Relaxed structures from a DFT study of an interstitial O2 molecule in amorphous In-Ga-Zn oxide (In:Ga:Zn = 3:2:1)

They can include metastable forms and reference structures, such as a clean host or a free molecule. Learned potentials proposed many of the starting structures, and made any amorphous part.

A periodic cell (Ga24In36O104Zn12, charge -2), relaxed in HSE06:
176
Lattice="12.9878 0 0 0 12.9878 0 0 0 12.9878" pbc="T T T"
O 10.12 11.492 0.149
O 0.643 12.081 0.326
Ga 10.186 0.34 0.514
O 9.034 9.175 0.523
O 0.767 2.384 0.717
O 12.401 9.538 0.704
O 2.964 5.786 0.897
Ga 0.405 8.01 0.925
In 2.646 11.855 0.903
Ga 4.288 4.474 1.028
O 5.584 0.619 1.266
In 7.449 1.589 1.366
O 5.689 5.589 1.388
O 0.128 6.206 1.387
O 10.536 6.668 1.367
O 6.592 8.149 1.436
O 11.671 3.939 1.535
O 7.784 3.714 1.552
In 5.981 10.165 1.65
Ga 12.499 11.249 1.606
In 8.662 7.504 1.694
O 9.532 1.445 1.897
Zn 9.354 10.492 1.893
O 11.636 12.966 1.969
O 4.024 10.844 2.052
In 11.908 2.061 2.248
In 2.1 2.515 2.272
O 1.534 8.292 2.347
O 7.638 11.27 2.257
O 4.038 3.282 2.447
Ga 11.604 5.564 2.352
O 2.826 0.479 2.519
In 1.984 6.304 2.725
O 0.933 10.975 2.824
O 10.999 10.618 2.857
In 5.62 7.121 3.003
O 1.457 4.349 3.067
Ga 7.459 4.51 3.131
In 4.857 0.638 3.156
O 7.669 6.331 3.23
O 0.593 1.723 3.539
O 9.011 8.47 3.544
O 7.019 1.258 3.645
O 5.371 9.262 3.663
Zn 9.132 1.724 3.785
O 3.87 6.399 3.832
Ga 0.878 9.324 3.831
Zn 10.874 12.345 3.762
Ga 3.883 10.469 3.866
O 12.351 8.162 4.013
In 1.373 12.745 3.959
Zn 4.165 4.396 4.075
O 11.037 2.419 4.249
O 8.628 3.58 4.235
O 11.185 5.447 4.15
In 7.459 12.054 4.157
O 6.069 4.343 4.347
O 5.39 11.902 4.311
In 10.694 9.221 4.462
O 2.661 9.15 4.58
O 9.258 12.94 4.613
Ga 10.274 4.012 4.924
Ga 8.294 7.308 4.858
O 2.934 11.721 4.913
O 12.454 12.666 4.857
O 4.697 1.527 5.023
Zn 1.207 4.425 4.96
O 1.27 6.394 4.993
Zn 12.341 6.734 5.325
O 6.455 7.6 5.349
Ga 6.117 9.419 5.416
In 6.625 2.564 5.457
O 2.999 3.801 5.522
O 0.295 10.173 5.514
O 7.633 10.414 5.47
In 12.525 1.701 5.589
In 2.96 7.362 5.717
Ga 3.139 1.993 5.799
O 10.554 10.779 5.793
O 1.617 0.97 5.909
O 8.238 5.786 5.968
O 9.489 8.123 6.131
O 0.044 3.633 6.208
Ga 12.145 11.507 6.31
Zn 4.672 12.179 6.273
In 6.196 5.76 6.524
O 4.877 10.13 6.517
In 2.065 10.496 6.474
Zn 9.272 0.286 6.567
O 8.282 1.961 6.605
O 10.349 3.804 6.763
O 4.124 6.092 6.82
O 11.2 0.549 6.894
O 5.81 3.744 7.01
O 11.55 6.283 7.04
In 9.011 9.973 7.059
O 2.514 8.669 7.301
Ga 11.954 4.514 7.4
In 9.478 6.315 7.539
O 5.827 0.071 7.603
O 3.467 2.06 7.58
In 3.697 4.214 7.638
O 3.133 11.824 7.697
O 0.27 11.723 7.782
O 8.764 11.95 7.886
In 1.825 0.419 8.026
Ga 8.931 2.97 8.043
Zn 4.236 9.963 8.327
O 0.194 1.679 8.407
O 7.365 9.731 8.529
O 10.613 9.998 8.526
O 8.661 4.706 8.638
O 6.196 6.273 8.64
Ga 11.478 0.936 8.654
In 5.239 1.691 8.817
In 6.727 11.774 8.934
O 2.038 4.395 8.994
O 12.361 4.372 9.147
Zn 1.868 8.503 9.094
O 10.249 2.181 9.222
O 7.353 2.444 9.194
O 9.362 7.567 9.192
O 0.248 7.514 9.361
Ga 0.762 3.068 9.481
O 4.783 3.681 9.477
Ga 9.714 11.415 9.481
In 6.806 4.479 9.606
In 11.361 8.354 9.612
O 3.946 8.537 9.645
O 3.091 1.029 9.742
Ga 12.913 11.346 9.663
O 11.258 12.433 9.706
Ga 5.079 7.111 9.793
O 1.642 10.33 9.774
Ga 8.045 8.668 9.882
O 4.861 11.085 9.891
Zn 0.531 5.769 9.992
O 2.331 2.041 10.429
O 8.188 12.374 10.354
O 0.901 12.726 10.446
In 2.956 12.031 10.645
O 5.702 0.774 10.665
In 3.235 4.124 10.833
O 6.513 8.062 10.811
O 9.095 9.997 10.807
O 12.239 10.014 10.838
O 3.897 6.131 10.857
In 7.714 1.461 11.043
O 12.975 2.785 11.149
In 10.838 3.015 11.137
In 4.764 9.62 11.464
O 8.857 3.245 11.601
O 6.483 5.087 11.564
O 1.494 5.216 11.616
O 10.915 7.665 11.583
Zn 1.163 9.72 11.624
O 11.343 4.899 11.918
In 0.462 0.907 12.148
O 2.959 10.546 12.18
Ga 2.916 6.845 12.341
In 8.106 11.316 12.251
O 3.069 0.288 12.435
O 11.294 1.317 12.433
O 1.428 7.953 12.371
In 10.753 9.584 12.359
In 4.784 1.439 12.458
Ga 10.277 6.236 12.523
O 6.608 2.519 12.595
O 3.851 3.337 12.648
O 6.222 10.613 12.626
Ga 7.664 4.181 12.714
In 6.252 6.871 12.678
O 4.427 7.96 12.68
O 8.344 0.37 12.808
In 0.148 4.325 12.944
O 8.429 6.097 12.923
